Relaxed structures: Fm-3m Yb(110) on Pnma PtSi(101)

3 cells of Yb(110) on 2 of PtSi(101), with [1-10] along [010]; the film is strained by +1.8% and −4.7% in the plane and −0.7% along its normal. The learned potential PET-MAD placed the film on the substrate, for up to three pairs of terminations. DFT then relaxed up to 6 Å on each side of the interface, with the rest of the substrate held and the rest of the film rigid, and the same atoms of each slab alone.

The interface (Pt24Si24Yb21), relaxed in r2SCAN+rVV10:
69
Lattice="3.6061 0 0 0 16.3295 0 0 0 38.4" pbc="T T F"
Si 0.901 5.942 7.065
Si 0.901 14.107 7.065
Pt 0.9 0.203 7.197
Pt 2.698 4.354 7.161
Pt 0.9 8.368 7.197
Pt 2.698 12.518 7.161
Si 0.899 2.577 7.726
Si 0.899 10.742 7.726
Si 2.705 0.484 8.631
Si 2.705 8.649 8.631
Si 2.713 5.231 9.305
Si 2.713 13.395 9.305
Pt 2.697 2.79 9.56
Pt 0.911 6.804 9.588
Pt 2.697 10.955 9.56
Pt 0.911 14.969 9.588
Pt 2.71 0.395 11.083
Pt 0.896 4.449 11.143
Pt 2.71 8.56 11.083
Pt 0.896 12.614 11.143
Si 0.904 2.035 11.261
Si 0.904 10.2 11.261
Si 0.902 6.823 11.963
Si 0.902 14.988 11.963
Si 2.705 4.743 12.734
Si 2.705 12.908 12.734
Si 2.709 1.374 13.44
Si 2.709 9.543 13.405
Pt 0.908 2.998 13.635
Pt 2.703 7.125 13.552
Pt 0.909 11.197 13.596
Pt 2.702 15.309 13.59
Pt 2.71 4.732 15.115
Pt 0.901 8.807 15.095
Pt 2.712 12.923 15.133
Pt 0.899 0.614 15.251
Si 0.905 6.394 15.333
Si 0.907 14.541 15.429
Si 0.906 11.133 16.012
Si 0.903 3.022 16.084
Si 2.707 9.073 16.906
Si 2.705 0.876 16.983
Si 2.707 5.817 17.326
Pt 2.709 11.398 17.542
Si 2.709 13.851 17.523
Pt 0.904 7.43 17.591
Pt 2.705 3.401 17.667
Pt 0.906 15.437 17.789
Yb 0.903 1.718 19.227
Yb 0.904 5.383 19.536
Yb 0.91 12.326 19.511
Yb 2.698 8.838 19.857
Yb 2.701 15.216 20.356
Yb 2.702 3.427 21.524
Yb 0.858 6.403 22.877
Yb 0.826 11.78 22.873
Yb 0.873 0.835 22.985
Yb 2.642 3.623 24.646
Yb 2.642 9.066 24.646
Yb 2.642 14.51 24.646
Yb 0.841 0.899 26.642
Yb 0.841 6.342 26.642
Yb 0.841 11.785 26.642
Yb 2.64 3.616 28.557
Yb 2.64 9.059 28.557
Yb 2.64 14.502 28.557
Yb 0.837 0.892 30.531
Yb 0.837 6.335 30.531
Yb 0.837 11.778 30.531

The strained slab of Fm-3m Yb(110) alone (Yb21), relaxed in r2SCAN+rVV10:
21
Lattice="3.6061 0 0 0 16.3295 0 0 0 25.6" pbc="T T F"
Yb 0.838 0.706 7.431
Yb 0.838 6.149 7.431
Yb 0.838 11.593 7.431
Yb 2.642 3.428 9.239
Yb 2.642 8.871 9.239
Yb 2.642 14.315 9.239
Yb 0.84 0.708 11.02
Yb 0.84 6.151 11.02
Yb 0.84 11.594 11.02
Yb 2.645 3.43 12.787
Yb 2.645 8.873 12.787
Yb 2.645 14.316 12.787
Yb 0.844 0.706 14.783
Yb 0.844 6.149 14.783
Yb 0.844 11.592 14.783
Yb 2.644 3.422 16.698
Yb 2.644 8.865 16.698
Yb 2.644 14.309 16.698
Yb 0.84 0.699 18.673
Yb 0.84 6.142 18.673
Yb 0.84 11.585 18.673
